Relaxed structures from a DFT study of interstitial O near the interface of amorphous Al2O3 on amorphous InGaZnO4

They can include metastable forms and reference structures, such as a clean host or a free molecule. Learned potentials proposed many of the starting structures, and made any amorphous part.

A periodic cell (Al104Ga40In40O317Zn40, charge +1, net moment 1 μB), relaxed in HSE06:
541
Lattice="11 11 0 -11 11 0 0 0 25.6374" pbc="T T T"
O -3.427 9.431 0.195
O 7.571 9.435 0.224
O 0.288 9.871 0.224
O 0.261 20.889 0.233
Ga -2.706 3.716 0.303
Ga -2.67 14.707 0.279
In 2.569 3.902 0.446
In 2.583 14.91 0.471
O -5.304 7.159 0.643
O 5.671 7.17 0.609
Zn -4.102 11.19 0.596
Zn 6.906 11.2 0.647
Zn -7.442 11.499 0.648
Zn 3.558 11.502 0.682
In -7.439 7.466 1.047
In -1.592 9.047 1.008
Ga -5.209 16.308 0.987
In -1.598 20.042 1.049
O -2.013 5.288 1.076
In 3.586 7.495 1.093
O 1.405 7.666 1.122
O -5.132 14.196 1.132
O -2.034 16.3 1.055
Ga 5.681 16.273 1.06
In -0.057 17.101 1.134
O 1.374 18.675 1.104
In -0.053 6.112 1.154
O 5.847 14.182 1.174
O 3.832 16.352 1.273
O 3.909 5.269 1.406
O -1.941 2.649 1.624
Zn -0.039 2.868 1.61
O 3.361 9.745 1.599
O -7.678 9.773 1.56
O -7.948 13.188 1.602
O 3.059 13.177 1.627
O -1.901 13.661 1.608
Zn 0.005 13.861 1.602
O 0.394 0.944 1.731
O 0.409 11.933 1.704
Zn -9.549 9.593 1.819
Zn 1.471 9.609 1.824
O 0.902 4.448 2.18
O -5.243 11.245 2.243
O 0.919 15.45 2.18
O 5.82 11.245 2.329
O -2.171 10.535 2.434
O -1.386 7.526 2.503
O 8.818 10.518 2.495
Ga -5.166 13.056 2.504
O -1.358 18.496 2.528
Ga 5.839 13.067 2.574
O -4.622 16.517 2.818
O -4.623 5.515 2.853
Zn -2.557 5.764 2.924
Zn -2.569 16.752 2.916
O -6.737 7.644 3.048
Ga -0.62 11.274 3.05
O 4.267 7.581 3.113
Ga 10.375 11.263 3.087
Zn 4.519 4.723 3.295
In -6.722 9.822 3.419
Ga -8.212 12.979 3.385
Ga 2.858 12.99 3.424
Zn -2.148 2.818 3.538
O 0.401 9.706 3.479
In 4.289 9.802 3.487
Zn -2.169 13.829 3.516
O 0.423 20.699 3.497
O 0.977 6.706 3.691
O -3.816 12.91 3.738
O 1.069 17.702 3.709
O 7.177 12.992 3.839
O -6.416 13.68 3.786
Ga -0.319 7.983 3.946
O 4.611 13.626 3.874
Ga -0.258 18.951 3.949
Ga 1.242 4.862 3.974
In -3.596 10.797 4.047
Zn 4.992 15.62 3.982
Ga 1.355 15.858 3.953
In 7.365 10.83 4.128
O -8.047 11.333 4.116
O 2.914 11.308 4.09
In -4.998 7.248 4.249
O -1.653 15.527 4.215
O -1.683 4.521 4.26
Zn 2.776 7.137 4.274
O 6.064 9.248 4.344
O -4.936 9.285 4.263
Zn 2.881 18.098 4.276
O 1.633 2.983 4.36
In 5.995 7.166 4.389
O 1.67 13.989 4.373
O -0.87 1.423 4.491
O 3.103 5.196 4.501
O -0.864 12.436 4.455
O 3.215 16.161 4.566
O -3.112 6.866 5.003
Zn -9.359 10.168 5.026
Zn 1.593 10.201 5.02
O -7.997 8.82 5.117
O 2.941 8.836 5.122
O -3.104 17.817 5.146
Ga -5.523 13.093 5.372
O -4.425 14.702 5.439
O -5.285 15.682 5.37
O -2.255 10.064 5.486
O 8.729 10.056 5.539
Ga 5.675 13.354 5.513
O 6.169 15.154 5.532
Zn 0.146 13.936 5.647
Zn 0.134 2.936 5.692
O -0.398 8.118 5.742
O -0.384 19.096 5.742
O -4.598 11.641 5.81
O 0.832 4.911 5.893
O 6.463 11.773 5.906
O 0.842 15.918 5.875
In -2.751 4.98 5.955
O -5.934 6.835 6.12
In -2.386 16.001 6.061
O 5.001 6.922 6.244
In 2.804 4.06 6.315
In -1.256 11.578 6.435
In 2.774 15.029 6.369
In 9.762 11.534 6.493
O -6.924 13.302 6.532
In -2.375 8.217 6.553
O 4.096 13.311 6.588
In -2.34 19.225 6.616
Zn 0.259 6.554 6.724
O -10.157 10.752 6.718
O 0.792 10.765 6.714
Zn 0.38 17.588 6.737
In -7.101 8.308 6.933
O -1.392 13.728 6.899
O -1.287 2.599 7.025
In 3.78 8.356 6.973
Zn -8.325 11.947 7.149
O 1.493 2.583 7.201
Zn 2.694 11.956 7.152
O 1.428 13.555 7.203
O -6.879 10.404 7.306
O 4.099 10.422 7.332
Zn -5.369 5.392 7.384
O -1.62 6.315 7.37
O -1.472 17.324 7.476
O 1.692 7.736 7.634
Zn -5.378 16.607 7.556
O 1.77 18.742 7.617
In -4.638 10.815 7.669
In 6.365 10.814 7.696
O -3.608 15.569 7.711
O -3.571 4.441 7.789
O -3.934 8.825 7.822
O 4.025 4.497 7.929
O 7.079 8.816 7.88
Ga 0.785 9.352 7.933
Ga 0.837 20.343 7.937
O 3.978 15.498 7.988
O -2.581 11.497 8.079
O 8.429 11.433 8.156
In -2.957 13.631 8.449
In 8.09 13.571 8.519
Ga -6.599 13.757 8.543
O -4.929 12.925 8.586
O 6.078 12.9 8.636
Ga 4.41 13.732 8.553
O -0.898 9.108 8.669
O -0.85 20.084 8.654
In 0.248 3.053 8.823
In 0.234 14.082 8.849
Zn -2.449 5.528 9.016
O -6.785 8.349 9.037
O 4.171 8.365 9.074
O -7.664 12.211 9.112
O 3.309 12.209 9.145
Zn -2.471 16.556 9.056
Ga -7.112 10.243 9.193
Ga 3.859 10.262 9.228
O -5.083 6.118 9.275
O 5.921 6.145 9.421
O -9.014 9.802 9.367
O 1.938 9.813 9.366
O -0.03 1.111 9.531
O -0.066 12.138 9.518
O -1.555 3.811 9.634
Zn 2.242 7.636 9.617
O -1.61 14.809 9.588
Zn 2.281 18.633 9.594
In -4.696 8.141 9.659
In 6.273 8.199 9.717
O -5.296 10.424 9.766
O 5.681 10.422 9.801
In -1.657 10.939 9.925
O 1.676 3.923 10.023
In 9.37 10.949 9.997
O 1.688 14.933 10.01
O -2.675 7.075 10.23
Ga -1.023 7.937 10.166
Zn -9.335 11.541 10.154
Zn 1.62 11.551 10.163
Ga -0.996 18.931 10.158
O -2.654 18.087 10.26
O 0.479 6.958 10.411
O 4.532 14.45 10.367
O -6.479 14.459 10.364
Ga 4.717 16.306 10.387
O 0.516 17.967 10.405
Ga 4.7 5.306 10.504
Zn -4.878 12.267 10.529
O -2.93 12.507 10.549
Zn 6.132 12.279 10.562
O 8.088 12.526 10.589
O 3.214 6.458 10.804
O 3.232 17.444 10.771
Ga 2.868 3.034 11.189
Ga 2.881 14.034 11.179
O -1.271 9.418 11.308
O -1.242 20.398 11.32
In 1.197 5.348 11.616
In 1.24 16.373 11.603
In -1.801 2.858 11.748
O -8.815 12.432 11.727
O 2.155 12.452 11.731
In -1.856 13.827 11.735
O -5.101 8.508 11.943
O -7.614 9.371 11.867
O 3.371 9.398 11.886
O -5.546 5.953 12.038
Zn -3.448 6.281 11.985
Ga -6.764 7.537 11.994
Ga 4.207 7.553 12.028
O 5.88 8.515 11.964
Zn -3.443 17.296 12.005
O 5.433 5.969 12.127
O -5.733 12.231 12.231
O 5.247 12.248 12.246
O -0.104 14.754 12.155
O -0.051 3.716 12.263
O -2.884 4.526 12.4
Zn -6.01 10.349 12.428
Zn 4.979 10.366 12.446
O -2.906 15.522 12.396
O 2.869 4.286 12.499
O 2.858 15.278 12.499
O -0.867 1.103 12.794
O -0.853 12.157 12.823
Ga 0.955 1.274 13.079
Ga -1.213 8.954 13.102
Ga 0.968 12.315 13.118
Ga -1.201 19.952 13.12
O -2.703 7.768 13.206
O -2.708 18.781 13.22
Ga -8.716 9.111 13.348
O 0.536 8.3 13.436
Ga 2.271 9.146 13.37
O 0.543 19.268 13.435
Zn 4.337 4.9 13.504
O 3.239 7.385 13.548
Zn 4.352 15.918 13.452
O 3.271 18.353 13.521
O 0.617 5.625 13.657
Ga -5.055 13.04 13.698
Ga 5.936 13.058 13.707
O 0.62 16.6 13.667
Ga -4.31 8.447 13.768
Ga 6.683 8.454 13.785
O -3.2 13.203 13.781
O 7.788 13.193 13.785
O -9.465 10.751 13.927
Al -0.014 15.007 13.909
O 1.526 10.788 13.961
O -5.127 14.835 14.036
O 5.879 14.86 14.028
Al 0.069 4.011 14.055
Al -3.237 4.067 14.066
O -4.756 10.196 14.076
O 6.233 10.201 14.085
Al -3.255 15.077 14.071
O 1.032 2.557 14.337
O 1.019 13.657 14.341
O -1.521 9.945 14.592
O 9.496 9.944 14.613
Al 0.654 6.997 14.662
Al 0.65 17.976 14.671
O -1.547 3.825 14.842
In -1.702 12.066 14.804
In 9.301 12.072 14.796
O -1.535 14.885 14.837
O -3.516 5.586 15.043
O -3.54 16.597 15.041
O -7.883 9.232 15.113
O 3.1 9.253 15.137
O -5.247 7.612 15.219
O 5.739 7.627 15.233
Al -7.344 7.512 15.338
O 4.128 5.718 15.374
Al 3.635 7.527 15.355
O -5.674 12.454 15.379
O 5.31 12.465 15.382
O 4.142 16.707 15.361
O -0.799 7.244 15.607
O -0.799 18.234 15.617
Al -9.042 10.441 15.67
Al 1.942 10.455 15.705
Al -4.813 10.934 15.681
Al 6.174 10.946 15.687
O 3.086 3.42 15.848
Al -5.154 5.684 15.826
O 1.97 6.786 15.773
Al -5.168 16.709 15.849
O 1.985 17.773 15.757
O 3.072 14.42 15.862
Al -1.174 8.979 16.049
Al 1.418 2.534 16.09
O 0.677 4.274 16.119
Al 2.45 5.061 16.11
Al -2.357 6.496 16.071
Al 1.388 13.553 16.112
Al 2.483 16.067 16.131
Al -2.365 17.494 16.069
Al -1.16 19.973 16.074
O -3.173 11.306 16.227
O 7.817 11.323 16.222
O -8.746 12.008 16.312
O 2.234 12.03 16.324
O -0.462 1.879 16.448
O -2.808 8.252 16.372
O 8.193 8.255 16.37
O 0.449 9.678 16.396
O -0.476 12.893 16.396
Al -6.392 13.769 16.42
Al 4.594 13.769 16.431
O 0.698 15.28 16.379
O 0.479 20.658 16.379
Al -1.163 3.58 16.664
Al -1.157 14.585 16.673
O -5.46 9.753 16.8
O 5.525 9.763 16.809
O -5.248 15.113 16.785
O 5.759 15.099 16.78
Al -4.486 8.217 16.936
Al 6.516 8.235 16.939
O -2.062 5.143 17.203
O -2.925 13.796 17.22
O 8.09 13.809 17.24
O -2.082 16.138 17.2
O -7.023 7.677 17.296
O 3.953 7.678 17.303
O -4.332 6.39 17.361
O -4.343 17.41 17.366
Al -3.706 4.318 17.623
Al -3.708 15.303 17.623
O -8.265 10.168 17.692
O 2.71 10.176 17.694
Al -3.09 12.149 17.779
Al 7.903 12.156 17.777
O 2.524 5.218 17.877
Al -6.8 9.321 17.851
Al 4.177 9.324 17.851
O -6.695 12.934 17.93
O 4.293 12.936 17.94
O 2.592 16.234 17.893
O 1.542 2.578 18.066
Al 0.964 9.584 18.108
Al -8.358 12.058 18.145
O 1.521 13.55 18.115
Al 0.993 20.579 18.089
Al 2.627 12.065 18.162
Al 2.727 6.885 18.341
Al 2.759 17.896 18.352
O -0.674 3.51 18.5
O -0.72 14.49 18.523
Al 1.123 15.332 18.5
Al -0.107 1.788 18.644
Al 1.148 4.306 18.634
O 1.371 7.952 18.581
O -0.813 9.087 18.59
O 6.49 11.542 18.65
O 1.387 18.95 18.577
O -0.808 20.088 18.552
O -4.267 8.489 18.719
O 6.736 8.502 18.719
O -4.505 11.532 18.651
O 9.332 11.808 18.745
Al -0.108 12.803 18.735
O -10.128 11.202 18.831
O -1.667 11.815 18.762
O 0.096 16.756 18.846
O 0.117 5.747 18.902
O 0.855 11.195 18.876
Al -3.795 6.779 19.149
Al -3.798 17.787 19.144
Al -1.541 5.044 19.214
Al -1.545 16.046 19.21
O -3.536 4.738 19.331
O -2.059 6.826 19.338
Al -0.31 7.434 19.291
O -3.541 15.738 19.327
O -2.064 17.832 19.338
Al -0.307 18.432 19.269
Al -5.876 12.504 19.468
Al 5.12 12.51 19.474
O -6.444 9.351 19.634
O 4.545 9.35 19.632
Al 9.484 10.297 19.645
Al -1.51 10.306 19.667
Al -4.614 9.965 19.794
Al 6.38 9.971 19.789
O 3.463 6.743 19.947
O -7.652 11.882 19.881
O 3.345 11.882 19.892
O 3.479 17.758 19.959
O 1.874 4.239 20.343
O 1.846 15.27 20.302
O 0.452 1.909 20.447
O -5.039 6.385 20.361
O 5.953 6.388 20.35
O -5.01 13.798 20.445
O -3.002 10.169 20.507
O 7.996 10.172 20.498
O 0.438 12.896 20.508
O 5.989 13.799 20.457
Al -6.143 7.764 20.746
Al 4.848 7.764 20.734
Al -10.031 11.192 20.714
O -8.938 9.753 20.845
Al 0.969 11.179 20.756
Al -4.84 15.619 20.768
Al 6.155 15.619 20.785
O -1.231 4.695 20.942
O 2.069 9.745 20.864
Al -7.249 10.462 20.936
Al 3.754 10.468 20.944
O -5.423 11.353 20.882
O 5.575 11.351 20.88
O -1.221 15.703 20.935
Al 2.954 5.468 21.045
O 0.107 7.46 21.016
Al 2.944 16.466 21.027
O 0.112 18.462 20.995
O -0.565 10.357 21.11
O -0.559 21.364 21.079
Al 1.317 14.03 21.444
Al 1.304 2.992 21.47
O -4.794 8.784 21.46
O 6.199 8.785 21.451
O 4.381 4.567 21.622
O 4.368 15.561 21.626
Al 0.064 5.76 21.804
Al 1.669 8.15 21.772
Al -4.396 12.659 21.8
Al 6.602 12.656 21.809
Al 0.071 16.769 21.798
Al 1.667 19.161 21.76
O 3.618 8.224 22.01
O -7.379 8.255 22.005
Al -3.395 9.607 22.13
Al 7.596 9.613 22.121
O 1.839 17.281 22.143
O 1.832 6.262 22.15
O -2.73 13.329 22.233
O 8.265 13.33 22.244
O -3.813 4.834 22.304
O -3.8 15.84 22.278
Al -2.127 4.178 22.386
Al -2.115 15.183 22.374
O -10.005 11.46 22.527
O -8.306 13.449 22.501
O 2.685 13.444 22.487
O 0.441 3.96 22.633
O 1.002 11.421 22.568
O 0.457 14.985 22.623
O -7.139 10.927 22.74
O 3.868 10.928 22.749
Al -0.387 10.202 22.887
Al 4.144 14.348 22.899
Al -6.851 14.362 22.895
Al -0.392 21.229 22.863
O -1.94 9.045 22.995
O 9.059 9.066 22.977
O -3.996 11.094 23.003
O 7 11.094 23.003
O -1.201 5.906 23.094
O -5.384 13.396 23.11
O 5.607 13.372 23.122
O -1.208 16.926 23.077
O 0.774 8.816 23.281
Al -8.535 11.842 23.295
Al 2.472 11.845 23.307
O 0.761 19.843 23.267
O -5.959 6.441 23.607
O 5.047 6.43 23.602
Al -6.859 7.898 23.625
Al 4.154 7.89 23.63
Al -4.421 5.732 23.71
Al -5.649 10.808 23.694
Al 5.354 10.825 23.712
Al -4.401 16.751 23.67
Al -1.712 18.451 23.741
Al -1.715 7.428 23.755
Al -2.296 12.689 23.841
Al 8.696 12.699 23.858
O -1.689 3.519 24.201
O -3.41 7.127 24.191
O -5.641 9.113 24.238
O 5.361 9.119 24.232
O -1.011 11.495 24.187
O 9.995 11.515 24.177
O -1.672 14.512 24.181
O -3.412 18.153 24.174
Al 0.092 3.918 24.32
Al 0.112 14.901 24.307
O 4.062 14.448 24.668
O -6.924 14.489 24.666
O 2.848 7.992 24.779
O 2.823 19.024 24.756
Al 1.059 8.352 25.007
O -8.861 11.521 24.954
O 2.163 11.505 24.968
Al -5.278 13.62 24.986
Al 5.712 13.619 25.015
Al 1.035 19.374 24.998
O -4.314 4.582 25.102
O -4.277 15.603 25.064
O 1.016 5.108 25.218
O -0.721 7.625 25.221
Al -4.454 8.181 25.175
Al 6.554 8.205 25.164
O -5.811 11.798 25.175
O 5.197 11.783 25.215
O -3.489 12.937 25.154
O 7.502 12.932 25.171
O 0.999 16.097 25.218
O -0.74 18.644 25.218
O 0.575 2.557 25.333
O 0.588 13.537 25.311
Al 0.434 0.72 25.491
Al 0.449 11.708 25.477
